Relaxed structures from a DFT study of an O vacancy holding one H in amorphous In-Ga-Zn oxide (In:Ga:Zn = 2:1:2)

They can include metastable forms and reference structures, such as a clean host or a free molecule. Learned potentials proposed many of the starting structures, and made any amorphous part.

A periodic cell (Ga14HIn28O90Zn28, charge +1), relaxed in r2SCAN:
161
Lattice="12.618 0 0 0 12.618 0 0 0 12.618" pbc="T T T"
O 4.024 10.447 0.003
O 8.567 6.76 0.057
In 1.633 9.362 0.125
Zn 5.811 4.288 0.151
Ga 6.822 7.248 0.354
O 4.366 3.119 0.727
In 10.643 7.963 0.712
O 9.468 9.859 0.736
O 7.615 3.655 0.779
In 9.401 4.918 0.785
O 11.322 5.895 0.766
O 2.958 7.913 0.903
O 12.332 12.51 0.945
O 5.595 5.999 1.104
O 12.333 9.296 1.216
Zn 5.264 1.525 1.255
O 1.365 5.113 1.428
O 6.474 8.733 1.373
O 7.077 11.56 1.449
Ga 8.247 0.43 1.513
O 1.816 1.915 1.601
In 10.956 11.145 1.621
Zn 2.788 3.654 1.743
Ga 7.861 9.9 1.693
In 4.255 9.368 1.832
Zn 12.37 1.547 2.048
O 2.206 10.52 2.042
O 6.982 1.533 2.296
Zn 12.261 4.818 2.301
Zn 2.423 6.554 2.339
O 11.349 3.102 2.394
O 9.709 0.034 2.51
In 2.233 0.017 2.565
Ga 7.602 3.306 2.704
O 10.268 7.656 2.74
O 4.427 0.606 2.807
O 8.747 4.938 2.775
Zn 5.916 11.893 3.046
O 3.424 4.842 3.169
Zn 5.293 5.616 3.156
In 0.733 9.389 3.162
O 4.049 7.661 3.299
O 8.493 9.794 3.409
O 0.481 0.5 3.607
O 1.161 7.371 3.623
O 5.095 10.182 3.554
O 11.527 10.49 3.602
Ga 9.701 6.192 3.68
O 6.105 3.741 3.784
Zn 10.574 3.292 4.134
O 11.303 5.327 4.063
Zn 8.926 0.602 4.224
Zn 5.121 1.988 4.201
O 8.672 2.581 4.179
O 6.342 6.759 4.327
Ga 5.448 8.447 4.388
In 10.225 8.98 4.364
H 3.833 0.085 4.484
O 7.271 12.096 4.544
O 2.951 12.376 4.727
Ga 2.909 4.292 4.855
Zn 2.929 7.413 4.979
O 1.367 10.136 4.988
Ga 7.811 10.399 5.005
In 12.014 12.075 4.999
O 1.118 4.356 5.212
O 9.207 7.118 5.217
O 3.467 2.565 5.305
In 0.088 6.379 5.251
O 6.789 9.06 5.605
O 10.143 0.262 5.655
In 7.188 3.134 5.716
O 3.67 5.661 5.832
Ga 7.492 6.726 5.77
In 3.281 10.526 5.755
Zn 2.133 1.082 5.902
O 11.577 8.233 5.855
O 4.204 8.656 5.852
O 9.355 10.05 6.022
Zn 6.206 0.12 6.077
O 10.855 3.261 6.079
O 8.14 4.949 6.28
O 1.579 7.345 6.405
O 0.299 1.067 6.472
O 4.955 11.329 6.72
In 0.239 3.376 6.834
In 0.625 9.245 6.809
O 11.966 11.037 6.891
Zn 9.996 1.783 6.984
Zn 5.145 5.684 7.047
In 10.071 5.077 7.055
O 12.157 5.464 7.19
Zn 5.597 9.194 7.155
Zn 9.464 11.625 7.228
O 6.488 7.044 7.279
O 8.132 2.214 7.437
In 4.309 2.587 7.354
O 5.926 3.919 7.43
Zn 2.518 5.973 7.508
O 7.48 12.062 7.493
In 10.244 8.74 7.589
O 2.247 10.283 7.611
O 2.976 0.969 7.729
Ga 12.261 12.578 7.88
O 2.799 3.909 8.042
Zn 4.404 12.249 8.309
O 10.492 0.364 8.366
O 10.146 6.807 8.361
Ga 7.383 0.99 8.656
O 5.494 1.26 8.742
Ga 12.215 6.554 8.748
O 12.227 8.503 8.66
O 0.12 2.678 8.757
In 7.696 4.019 8.82
O 9.835 3.961 8.811
O 4.272 6.272 8.808
O 9.293 10.025 8.864
O 5.986 9.22 9.016
O 1.442 6.346 9.074
Zn 7.465 10.622 9.069
O 0.745 12.399 9.314
In 1.816 1.656 9.392
In 6.121 7.096 9.421
In 2.138 10.65 9.59
O 7.726 5.872 9.782
In 3.533 4.623 9.945
O 8.156 12.508 9.939
O 4.038 11.464 10.021
O 7.41 2.424 10.137
Ga 9.954 0.141 10.237
In 11.402 3.388 10.294
O 11.699 5.641 10.324
Ga 2.17 7.342 10.399
O 3.085 8.883 10.419
In 9.643 6.236 10.474
O 3.226 2.609 10.571
Zn 12.03 9.013 10.58
In 5.327 2.197 10.719
O 5.449 4.295 10.827
O 11.128 1.376 10.928
In 5.102 9.69 10.946
Zn 9.247 9.911 11.111
O 10.695 11.281 11.062
O 10.358 8.213 11.202
O 7.209 10.327 11.171
O 0.75 10.394 11.162
O 2.772 5.874 11.441
O 1.958 0.492 11.543
O 9.715 4.105 11.529
O 5.653 7.603 11.487
In 12.532 12.396 11.492
O 0.547 3.534 11.575
O 0.717 7.677 11.575
Zn 7.115 12.175 11.746
Zn 8.48 2.598 11.79
Zn 3.682 12.249 11.852
O 5.413 0.609 12.076
In 0.484 5.555 12.106
Zn 1.876 2.313 12.275
O 8.538 0.786 12.393
Zn 4.135 6.686 12.53

A periodic cell (Ga14HIn28O90Zn28, charge +1), relaxed in HSE06:
161
Lattice="12.618 0 0 0 12.618 0 0 0 12.618" pbc="T T T"
O 8.62 6.666 0.065
In 1.477 9.219 0.084
O 4.292 10.381 0.05
Zn 5.79 4.211 0.224
Ga 6.871 7.165 0.368
O 11.324 5.925 0.744
In 10.609 7.944 0.689
O 4.336 3.08 0.846
O 7.639 3.643 0.812
O 9.442 9.898 0.759
In 9.504 4.799 0.85
O 2.946 7.898 0.872
O 12.222 12.529 0.904
O 5.595 5.964 1.103
O 12.232 9.3 1.203
Zn 5.244 1.471 1.33
O 1.339 5.138 1.437
O 6.536 8.645 1.385
O 7.075 11.548 1.504
Ga 8.241 0.405 1.568
O 1.564 2.09 1.574
Ga 7.824 9.881 1.726
In 10.905 11.152 1.684
Zn 2.732 3.668 1.802
In 4.231 9.337 1.829
O 2.067 10.469 1.858
In 1.617 12.568 1.855
Zn 12.175 1.782 2.054
O 7.012 1.539 2.312
O 11.107 3.318 2.27
Zn 12.239 4.983 2.344
Zn 2.416 6.561 2.363
O 9.712 0.048 2.575
Ga 7.579 3.306 2.726
O 10.212 7.692 2.715
O 8.731 4.954 2.81
O 4.511 0.627 2.952
In 0.708 9.37 3.115
Zn 5.898 11.881 3.107
O 3.403 4.883 3.217
Zn 5.287 5.578 3.17
O 3.932 7.737 3.327
O 0.302 0.558 3.435
O 8.527 9.865 3.41
O 1.009 7.329 3.543
O 5.115 10.137 3.53
O 11.599 10.53 3.628
Ga 9.632 6.261 3.694
O 6.105 3.745 3.82
H 3.509 0.034 3.971
Zn 5.016 2.076 4.15
Zn 10.408 3.457 4.1
O 11.246 5.399 4.078
O 8.62 2.579 4.211
Zn 8.857 0.612 4.269
O 6.281 6.78 4.318
In 10.246 9.028 4.324
Ga 5.382 8.44 4.425
O 7.242 12.084 4.619
O 2.822 12.322 4.619
Ga 2.893 4.396 4.928
Zn 2.708 7.799 4.917
O 1.651 9.725 4.911
In 11.945 12.259 4.946
Ga 7.813 10.378 5.018
O 1.084 4.426 5.201
O 9.164 7.242 5.196
O 3.447 2.654 5.285
In 0.047 6.412 5.271
O 6.798 9.031 5.611
O 10.11 0.296 5.68
Ga 7.463 6.784 5.738
In 3.342 10.645 5.737
Zn 2.218 1.113 5.754
In 7.221 3.167 5.772
O 11.576 8.29 5.82
O 4.202 8.709 5.9
O 10.771 3.291 6.047
O 3.662 5.661 5.982
O 9.391 10.078 5.978
O 8.194 5 6.105
Zn 6.248 0.097 6.184
O 0.382 1.192 6.429
O 1.518 7.391 6.407
In 0.125 3.425 6.725
In 0.624 9.304 6.776
O 12.199 11.19 6.762
O 5.011 11.29 6.794
Zn 9.997 1.792 7.023
In 9.997 5.07 7.122
Zn 5.197 5.602 7.086
In 4.537 2.434 7.227
O 12.068 5.514 7.177
Zn 5.605 9.238 7.174
O 6.516 6.999 7.292
Zn 9.527 11.603 7.251
O 8.142 2.183 7.491
O 6.045 3.913 7.544
Zn 2.656 6.314 7.543
In 10.189 8.656 7.487
O 3.077 0.892 7.585
O 2.246 10.332 7.593
O 7.539 12.033 7.564
Ga 12.455 0.044 7.865
O 3.048 3.608 8.203
O 10.655 0.348 8.33
O 10.073 6.806 8.383
Zn 4.401 12.214 8.366
O 12.179 8.529 8.607
Ga 7.437 0.947 8.723
O 0.122 2.799 8.671
O 9.409 10.062 8.733
O 5.541 1.175 8.819
O 9.821 3.891 8.823
O 4.306 6.236 8.847
Ga 12.209 6.578 8.756
In 7.702 3.945 8.982
O 1.448 6.354 9.04
O 6.055 9.183 9.036
In 1.951 1.921 9.056
Zn 7.575 10.573 9.089
In 6.169 7.069 9.405
O 0.933 12.577 9.37
In 2.208 10.581 9.585
O 7.74 5.829 9.845
In 3.609 4.551 9.974
O 8.303 12.493 9.969
Ga 10.1 0.073 10.149
O 4.053 11.42 10.083
O 7.408 2.338 10.229
In 11.418 3.365 10.287
O 11.663 5.646 10.304
Ga 2.162 7.285 10.428
O 3.113 8.817 10.415
Zn 11.749 9.362 10.363
In 9.642 6.26 10.538
In 5.29 2.089 10.744
O 3.147 2.402 10.688
O 11.236 1.301 10.899
O 5.439 4.154 10.888
O 10.815 11.164 10.945
In 5.164 9.616 10.954
O 0.776 10.368 11.089
O 10.312 8.26 11.203
O 7.258 10.344 11.156
Zn 9.197 9.942 11.309
O 2.821 5.812 11.417
O 0.539 3.525 11.53
O 5.721 7.548 11.481
In 0.029 12.383 11.461
O 9.762 4.018 11.567
O 0.717 7.576 11.584
Zn 7.182 12.185 11.77
Zn 8.503 2.533 11.863
Zn 3.804 12.127 11.959
O 5.476 0.583 12.14
In 0.468 5.513 12.116
Zn 1.879 2.27 12.242
O 2.032 0.189 12.301
O 8.62 0.723 12.464
Zn 4.154 6.691 12.514

A periodic cell (Ga14HIn28O90Zn28, charge +1), relaxed in r2SCAN:
161
Lattice="12.618 0 0 0 12.618 0 0 0 12.618" pbc="T T T"
O 3.957 10.471 0.003
Zn 5.831 4.309 0.153
In 1.683 9.394 0.178
Ga 6.825 7.284 0.267
O 7.659 3.669 0.7
In 9.4 4.953 0.69
In 10.71 7.971 0.74
O 4.429 3.151 0.803
O 11.33 5.874 0.778
O 9.495 9.847 0.752
O 2.993 7.895 0.905
O 12.308 12.521 0.906
O 5.616 6.049 1.052
Zn 5.307 1.532 1.244
O 12.363 9.319 1.25
O 6.496 8.761 1.297
O 1.359 5.067 1.409
O 7.146 11.582 1.428
Ga 8.303 0.458 1.452
In 10.974 11.14 1.648
Ga 7.882 9.901 1.7
O 1.822 1.901 1.766
Zn 2.83 3.637 1.754
In 4.302 9.373 1.824
O 2.258 10.486 2.121
Zn 12.343 1.442 2.175
O 7.052 1.572 2.24
Zn 12.278 4.743 2.313
Zn 2.4 6.535 2.304
O 11.364 3.034 2.433
O 9.746 0.069 2.481
Ga 7.719 3.308 2.628
O 4.47 0.525 2.687
O 8.799 4.93 2.693
O 10.245 7.648 2.749
In 2.361 12.597 2.755
Zn 5.989 11.917 3.028
Zn 5.264 5.91 3.062
O 3.476 4.858 3.154
In 0.735 9.435 3.203
H 5.414 3.492 3.302
O 4.146 7.676 3.285
O 8.474 9.733 3.435
O 5.224 10.183 3.494
O 0.484 0.346 3.591
O 6.194 3.988 3.598
Ga 9.745 6.143 3.647
O 1.224 7.425 3.613
O 11.482 10.461 3.625
O 11.358 5.328 4.027
Zn 8.971 0.641 4.202
O 8.647 2.618 4.183
Zn 10.639 3.232 4.185
O 6.439 6.849 4.31
Ga 5.508 8.522 4.431
In 10.215 8.938 4.394
O 7.336 12.107 4.544
Zn 4.642 1.231 4.609
O 3.113 12.54 4.81
Ga 2.947 4.326 4.86
Zn 2.965 7.472 4.945
O 1.269 10.293 5.028
Ga 7.828 10.4 5.021
O 1.141 4.419 5.132
In 12.052 12.008 5.061
In 0.133 6.398 5.219
O 9.266 6.907 5.287
O 3.421 2.61 5.427
O 10.204 0.345 5.622
In 7.011 2.901 5.662
O 6.765 9.148 5.698
In 3.237 10.677 5.747
O 3.701 5.749 5.766
Ga 7.503 6.57 5.781
O 4.157 8.791 5.789
O 11.575 8.22 5.861
Zn 2.07 1.013 5.976
O 11.003 3.304 6.067
O 9.367 10.037 6.054
Zn 6.241 12.599 6.127
O 8.065 4.784 6.362
O 1.594 7.425 6.369
O 0.251 0.963 6.487
In 0.604 9.268 6.828
O 4.938 11.314 6.822
In 0.432 3.518 6.912
In 10.113 5.118 6.932
Zn 5.138 5.626 7.003
O 11.847 10.985 6.992
Zn 9.491 11.768 7.047
Zn 10.084 1.966 7.126
O 12.204 5.52 7.175
O 6.483 6.978 7.24
Zn 5.502 9.314 7.171
O 8.115 2.122 7.336
O 5.801 3.815 7.362
Zn 2.524 6.106 7.482
O 7.546 11.966 7.477
In 4.084 2.643 7.579
In 10.245 8.783 7.642
O 2.224 10.314 7.609
O 2.877 0.933 7.796
O 2.511 4.089 7.857
Ga 12.208 12.569 7.92
O 10.172 6.783 8.34
O 10.436 0.379 8.379
Zn 4.352 12.29 8.363
Ga 7.405 0.952 8.606
O 9.899 3.797 8.604
In 7.744 4.021 8.599
O 5.549 1.2 8.674
O 0.094 2.601 8.737
Ga 12.204 6.579 8.744
O 12.215 8.533 8.694
O 4.275 6.241 8.754
O 5.93 9.203 9.011
O 1.435 6.436 9.076
O 9.143 9.7 9.072
Zn 7.457 10.588 9.052
In 6.141 7.088 9.362
O 0.675 12.337 9.368
In 1.731 1.597 9.53
In 2.11 10.624 9.591
O 7.743 5.823 9.686
O 3.488 2.618 9.906
In 3.477 4.687 9.911
O 8.12 12.489 9.924
O 7.455 2.484 10.021
O 3.97 11.485 10.059
In 11.369 3.385 10.209
Ga 9.903 0.149 10.265
O 11.696 5.627 10.303
In 9.62 6.298 10.445
Ga 2.115 7.377 10.449
O 3.071 8.886 10.428
In 5.42 2.245 10.639
Zn 12.033 9.041 10.617
O 11.111 1.384 10.919
O 5.377 4.336 10.875
In 5.075 9.703 10.943
O 10.664 11.26 11.023
Zn 9.221 9.854 11.113
O 7.146 10.337 11.184
O 0.771 10.403 11.218
O 10.41 8.188 11.257
O 9.719 4.136 11.427
O 2.727 5.875 11.442
O 5.638 7.6 11.422
O 1.942 0.676 11.528
O 0.574 3.52 11.492
In 12.479 12.36 11.472
O 0.697 7.693 11.644
Zn 8.478 2.63 11.701
Zn 7.086 12.182 11.732
Zn 3.67 12.317 11.852
O 5.411 0.669 12.026
In 0.457 5.548 12.096
O 8.55 0.81 12.318
Zn 4.141 6.68 12.48
Zn 1.415 2.245 12.572
O 8.553 6.766 12.573

A periodic cell (Ga14HIn28O90Zn28, charge +1), relaxed in HSE06:
161
Lattice="12.618 0 0 0 12.618 0 0 0 12.618" pbc="T T T"
Zn 5.821 4.301 0.202
In 1.652 9.381 0.192
Ga 6.82 7.286 0.254
O 7.664 3.676 0.723
In 9.381 4.975 0.697
In 10.684 7.974 0.724
O 11.317 5.889 0.774
O 9.508 9.853 0.752
O 4.458 3.165 0.939
O 2.981 7.905 0.895
O 12.28 12.511 0.889
O 5.604 6.071 1.041
Zn 5.322 1.517 1.256
O 6.503 8.774 1.259
O 12.355 9.303 1.253
O 1.352 5.077 1.409
O 7.158 11.582 1.414
Ga 8.312 0.454 1.453
Ga 7.886 9.9 1.682
In 10.975 11.131 1.655
O 1.818 1.881 1.763
Zn 2.81 3.629 1.801
In 4.3 9.364 1.798
O 2.246 10.487 2.108
Zn 12.35 1.419 2.188
O 7.074 1.564 2.256
Zn 12.263 4.741 2.302
Zn 2.384 6.543 2.311
O 9.744 0.048 2.483
O 11.399 3.019 2.478
Ga 7.728 3.303 2.646
O 4.466 0.505 2.693
O 8.847 4.897 2.707
O 10.238 7.642 2.735
In 2.364 12.585 2.769
Zn 5.992 11.896 3.013
Zn 5.25 5.911 3.061
H 5.429 3.507 3.216
O 3.441 4.876 3.189
In 0.738 9.438 3.201
O 4.133 7.679 3.274
O 8.477 9.725 3.414
O 5.237 10.158 3.445
O 0.484 0.297 3.587
O 6.19 3.988 3.567
Ga 9.753 6.146 3.647
O 1.216 7.439 3.623
O 11.486 10.442 3.62
O 11.364 5.339 4.037
Zn 8.95 0.618 4.194
O 8.651 2.607 4.211
Zn 10.641 3.265 4.207
O 6.415 6.851 4.319
Ga 5.488 8.526 4.418
In 10.213 8.926 4.375
O 7.317 12.085 4.545
Zn 4.624 1.259 4.59
O 3.105 12.544 4.817
Ga 2.942 4.344 4.894
Zn 2.963 7.478 4.948
O 1.266 10.282 5.027
Ga 7.827 10.379 4.994
In 12.051 11.974 5.06
O 1.14 4.435 5.187
In 0.126 6.407 5.224
O 9.248 6.918 5.263
O 3.411 2.624 5.442
O 10.182 0.271 5.614
In 7.029 2.885 5.693
O 6.74 9.159 5.68
O 3.706 5.761 5.79
Ga 7.5 6.57 5.771
O 11.572 8.215 5.843
O 4.136 8.824 5.768
In 3.209 10.697 5.772
Zn 2.06 1.029 5.98
O 9.354 9.998 6.026
O 11.003 3.303 6.111
Zn 6.254 12.584 6.142
O 8.07 4.789 6.365
O 1.585 7.422 6.368
O 0.243 0.895 6.485
In 0.602 9.249 6.819
O 4.918 11.325 6.826
Zn 10.099 1.829 6.97
In 0.431 3.581 6.964
In 10.099 5.103 6.973
Zn 5.152 5.615 7.015
O 11.836 10.937 6.979
Zn 9.495 11.673 7.108
O 12.177 5.544 7.18
O 6.493 6.972 7.236
Zn 5.491 9.335 7.154
O 8.171 2.148 7.362
O 5.813 3.805 7.382
Zn 2.541 6.125 7.496
O 7.546 11.987 7.498
In 4.085 2.657 7.58
In 10.256 8.771 7.617
O 2.189 10.321 7.613
O 2.883 0.954 7.793
O 2.532 4.103 7.874
Ga 12.226 12.5 7.914
O 10.155 6.809 8.335
O 10.47 0.353 8.356
Zn 4.356 12.313 8.367
Ga 7.426 0.978 8.61
In 7.745 4.035 8.617
O 5.565 1.212 8.672
O 9.876 3.958 8.72
Ga 12.201 6.593 8.75
O 12.21 8.532 8.685
O 0.126 2.641 8.757
O 4.295 6.223 8.77
O 5.933 9.201 8.997
O 9.209 9.844 8.976
O 1.43 6.458 9.067
Zn 7.451 10.6 9.051
In 6.14 7.102 9.348
O 0.692 12.321 9.363
In 1.733 1.581 9.516
In 2.12 10.603 9.594
O 7.72 5.837 9.7
O 3.48 2.614 9.903
In 3.491 4.68 9.922
O 8.154 12.538 9.928
O 7.441 2.51 10.029
O 3.965 11.476 10.047
Ga 9.943 0.148 10.223
In 11.376 3.389 10.231
O 11.706 5.643 10.307
In 9.627 6.239 10.413
Ga 2.114 7.374 10.448
O 3.084 8.871 10.394
In 5.417 2.241 10.622
Zn 12.03 9.025 10.613
O 11.141 1.376 10.89
O 5.341 4.301 10.931
In 5.079 9.701 10.93
O 10.687 11.266 11.004
Zn 9.246 9.868 11.053
O 7.148 10.364 11.135
O 10.384 8.181 11.234
O 0.787 10.392 11.218
O 2.725 5.874 11.427
O 5.642 7.613 11.406
O 1.934 0.679 11.513
O 0.536 3.538 11.536
O 9.738 4.136 11.467
In 12.488 12.347 11.469
O 0.699 7.69 11.641
Zn 8.469 2.645 11.713
Zn 7.109 12.206 11.72
Zn 3.678 12.307 11.838
O 5.404 0.688 12.018
In 0.444 5.558 12.109
O 8.549 0.83 12.334
Zn 4.138 6.697 12.461
Zn 1.399 2.233 12.567
O 8.546 6.767 12.583
O 3.975 10.462 12.605

A periodic cell (Ga14HIn28O90Zn28, charge +1), relaxed in r2SCAN:
161
Lattice="12.618 0 0 0 12.618 0 0 0 12.618" pbc="T T T"
O 4.001 10.489 0.03
Zn 5.806 4.327 0.126
In 1.656 9.385 0.177
Ga 6.832 7.264 0.318
O 4.346 3.149 0.635
O 7.622 3.694 0.709
In 9.406 4.937 0.729
In 10.66 7.966 0.71
O 11.333 5.89 0.766
O 9.502 9.845 0.756
O 2.976 7.894 0.888
O 12.384 12.516 0.905
O 5.622 6.027 1.1
Zn 5.282 1.625 1.248
O 12.343 9.299 1.23
O 6.511 8.766 1.312
O 7.176 11.589 1.325
Ga 8.303 0.493 1.379
O 1.372 5.087 1.404
In 11.01 11.134 1.588
Zn 2.852 3.647 1.749
Ga 7.897 9.91 1.698
O 1.823 1.917 1.775
In 4.279 9.343 1.826
O 2.228 10.473 2.109
Zn 12.344 1.462 2.163
O 7.043 1.571 2.185
O 9.805 0.122 2.333
Zn 12.293 4.786 2.306
Zn 2.448 6.538 2.326
O 11.389 3.071 2.415
O 4.435 0.532 2.631
Ga 7.617 3.332 2.671
O 8.807 4.929 2.716
O 10.208 7.678 2.728
In 2.322 12.593 2.733
Zn 5.913 11.885 2.808
O 3.465 4.872 3.142
Zn 5.354 5.67 3.187
In 0.71 9.416 3.197
O 4.125 7.685 3.28
O 8.444 9.832 3.454
O 5.218 10.21 3.466
O 0.463 0.371 3.602
Ga 9.716 6.185 3.647
O 1.205 7.414 3.604
O 11.474 10.478 3.596
O 6.25 3.913 3.794
O 11.334 5.36 4.03
Zn 9.255 0.713 4.077
O 8.709 2.602 4.153
Zn 10.641 3.324 4.157
O 6.413 6.869 4.334
O 7.483 12.18 4.267
Ga 5.49 8.537 4.4
In 10.181 8.975 4.369
Zn 4.651 1.193 4.566
H 6.987 0.277 4.735
Ga 2.96 4.3 4.836
O 3.084 12.508 4.782
Zn 2.967 7.459 4.933
O 1.231 10.296 5.03
O 1.146 4.409 5.127
Ga 7.815 10.49 5.068
In 12.098 11.968 5.079
In 0.131 6.399 5.218
O 9.238 7.019 5.249
O 3.431 2.585 5.408
O 10.216 0.275 5.633
In 7.093 3.137 5.592
O 6.721 9.235 5.675
O 3.694 5.732 5.755
Ga 7.507 6.667 5.796
O 11.567 8.241 5.846
O 4.142 8.794 5.773
In 3.207 10.669 5.759
Zn 2.075 1.015 5.951
O 9.359 10.053 6.035
O 10.986 3.305 6.068
Zn 5.957 0.097 6.391
O 8.11 4.906 6.413
O 1.593 7.423 6.362
O 0.254 0.987 6.49
In 0.591 9.259 6.836
In 0.43 3.49 6.893
O 4.848 11.25 6.943
Zn 10.058 1.865 6.971
In 10.143 5.101 6.987
Zn 5.14 5.67 6.984
O 11.852 11.006 7.025
O 12.221 5.517 7.183
O 6.456 7.054 7.245
Zn 5.475 9.264 7.182
Zn 9.538 11.673 7.179
O 8.114 2.188 7.261
O 5.813 3.846 7.309
O 7.52 11.986 7.358
In 4.09 2.66 7.539
Zn 2.509 6.086 7.464
In 10.252 8.762 7.612
O 2.194 10.305 7.626
O 2.855 0.956 7.789
O 2.51 4.084 7.852
Ga 12.198 12.612 7.939
O 10.174 6.798 8.348
O 10.422 0.42 8.397
Zn 4.248 12.305 8.434
Ga 7.437 0.99 8.532
O 5.559 1.183 8.55
In 7.727 4.056 8.597
O 0.087 2.612 8.735
O 9.869 3.885 8.686
O 4.274 6.246 8.745
O 12.222 8.52 8.69
Ga 12.224 6.576 8.754
O 9.235 9.927 8.936
O 5.937 9.204 9.028
Zn 7.436 10.602 9.015
O 1.455 6.433 9.079
In 6.118 7.088 9.394
O 0.676 12.36 9.378
In 1.729 1.629 9.537
In 2.088 10.617 9.607
O 7.733 5.851 9.69
O 3.523 2.614 9.858
In 3.485 4.686 9.903
O 8.091 12.502 9.85
O 7.44 2.485 9.974
O 3.945 11.479 10.107
In 11.37 3.396 10.213
Ga 9.85 0.212 10.329
O 11.707 5.633 10.311
In 9.623 6.261 10.449
Ga 2.144 7.371 10.451
O 3.075 8.896 10.452
In 5.423 2.246 10.623
Zn 12.045 8.992 10.616
O 5.41 4.347 10.825
O 11.119 1.414 10.932
In 5.087 9.702 10.968
Zn 9.232 9.896 11.053
O 7.181 10.34 11.139
O 10.615 11.332 11.1
O 10.369 8.21 11.206
O 0.737 10.399 11.216
O 2.754 5.873 11.442
O 1.96 0.696 11.524
O 0.613 3.524 11.468
O 9.714 4.15 11.454
O 5.643 7.597 11.461
In 12.479 12.384 11.462
O 0.703 7.684 11.625
Zn 8.424 2.69 11.689
Zn 7.066 12.183 11.694
Zn 3.672 12.329 11.887
O 5.421 0.683 12.01
In 0.474 5.547 12.101
O 8.546 0.841 12.23
Zn 4.151 6.663 12.523
Zn 1.453 2.265 12.574
O 8.569 6.764 12.606

A periodic cell (Ga14HIn28O90Zn28, charge +1), relaxed in HSE06:
161
Lattice="12.618 0 0 0 12.618 0 0 0 12.618" pbc="T T T"
O 4.024 10.483 0.018
Zn 5.797 4.319 0.153
In 1.626 9.37 0.192
Ga 6.822 7.263 0.302
O 4.345 3.152 0.684
O 7.622 3.697 0.729
In 9.381 4.957 0.721
In 10.657 7.971 0.709
O 11.315 5.896 0.766
O 9.515 9.856 0.751
O 2.969 7.903 0.874
O 12.34 12.507 0.879
O 5.61 6.039 1.087
O 12.341 9.291 1.241
Zn 5.288 1.621 1.255
O 6.521 8.77 1.28
O 7.179 11.588 1.326
Ga 8.298 0.491 1.393
O 1.367 5.103 1.409
In 11.006 11.129 1.611
Ga 7.9 9.91 1.678
O 1.821 1.897 1.768
Zn 2.838 3.643 1.777
In 4.276 9.338 1.802
O 2.219 10.474 2.097
Zn 12.36 1.443 2.167
O 7.051 1.573 2.209
O 9.794 0.102 2.342
Zn 12.279 4.78 2.3
Zn 2.44 6.548 2.335
O 11.426 3.055 2.462
O 4.429 0.52 2.632
Ga 7.633 3.332 2.685
O 8.84 4.915 2.713
O 10.214 7.678 2.718
In 2.332 12.583 2.745
Zn 5.911 11.875 2.801
O 3.453 4.869 3.17
Zn 5.346 5.661 3.192
In 0.718 9.422 3.2
O 4.101 7.695 3.269
O 8.456 9.819 3.428
O 5.232 10.187 3.421
O 0.465 0.316 3.582
Ga 9.724 6.189 3.637
O 1.197 7.429 3.616
O 11.479 10.457 3.6
O 6.282 3.92 3.818
O 11.338 5.374 4.042
Zn 9.237 0.707 4.074
O 8.724 2.604 4.175
Zn 10.661 3.339 4.186
O 6.38 6.87 4.344
O 7.474 12.163 4.275
Ga 5.462 8.539 4.389
In 10.182 8.964 4.362
Zn 4.64 1.207 4.561
H 6.984 0.258 4.735
O 3.077 12.506 4.789
Ga 2.955 4.317 4.867
Zn 2.957 7.47 4.938
O 1.228 10.286 5.034
Ga 7.812 10.456 5.027
In 12.103 11.948 5.074
O 1.147 4.428 5.172
In 0.123 6.41 5.223
O 9.21 7.042 5.207
O 3.424 2.599 5.422
O 10.224 0.252 5.611
In 7.127 3.155 5.607
O 6.694 9.243 5.654
O 3.695 5.748 5.771
Ga 7.503 6.675 5.782
O 11.554 8.232 5.845
O 4.119 8.825 5.757
In 3.18 10.686 5.791
Zn 2.075 1.031 5.956
O 9.338 10.032 6.018
O 11.009 3.312 6.108
Zn 5.96 0.093 6.411
O 8.132 4.921 6.419
O 1.578 7.424 6.363
O 0.259 0.916 6.49
In 0.582 9.243 6.831
Zn 10.083 1.827 6.929
In 0.444 3.556 6.944
In 10.144 5.088 7.029
Zn 5.151 5.662 6.99
O 11.832 10.956 7.004
O 4.828 11.257 6.954
Zn 9.518 11.661 7.148
O 12.206 5.541 7.192
O 6.465 7.051 7.237
Zn 5.465 9.282 7.169
O 8.143 2.201 7.273
O 5.831 3.838 7.31
O 7.519 12.004 7.388
In 4.099 2.671 7.538
Zn 2.526 6.112 7.479
In 10.253 8.764 7.604
O 2.155 10.311 7.632
O 2.867 0.976 7.788
O 2.541 4.103 7.861
Ga 12.217 12.536 7.922
O 10.166 6.811 8.345
O 10.454 0.392 8.357
Zn 4.253 12.323 8.445
Ga 7.447 1.012 8.541
O 5.566 1.195 8.559
In 7.731 4.063 8.612
O 9.862 3.937 8.744
O 12.208 8.526 8.69
O 0.127 2.656 8.758
O 4.297 6.236 8.753
Ga 12.218 6.592 8.764
O 9.224 9.916 8.914
O 5.93 9.2 9.019
Zn 7.435 10.613 9.013
O 1.447 6.46 9.072
In 6.128 7.104 9.376
O 0.685 12.34 9.37
In 1.734 1.606 9.518
In 2.098 10.593 9.613
O 7.729 5.862 9.685
O 3.51 2.617 9.863
In 3.507 4.685 9.906
O 8.13 12.54 9.852
O 7.426 2.503 9.977
O 3.936 11.469 10.098
Ga 9.905 0.187 10.246
In 11.38 3.397 10.24
O 11.705 5.643 10.312
In 9.626 6.243 10.433
O 3.083 8.88 10.429
Ga 2.136 7.368 10.457
In 5.414 2.248 10.613
Zn 12.032 9.003 10.614
O 5.395 4.325 10.85
O 11.135 1.395 10.893
In 5.09 9.699 10.957
Zn 9.238 9.895 11.026
O 10.651 11.308 11.025
O 7.17 10.37 11.107
O 10.362 8.2 11.213
O 0.758 10.39 11.222
O 2.751 5.868 11.425
O 5.647 7.604 11.44
O 1.948 0.695 11.504
O 0.557 3.542 11.527
O 9.722 4.149 11.473
In 12.482 12.369 11.454
O 0.699 7.68 11.629
Zn 8.428 2.687 11.695
Zn 7.091 12.21 11.685
Zn 3.682 12.321 11.873
O 5.415 0.699 11.998
In 0.457 5.557 12.117
O 8.536 0.856 12.261
Zn 4.147 6.679 12.498
Zn 1.449 2.252 12.562
O 8.553 6.76 12.595
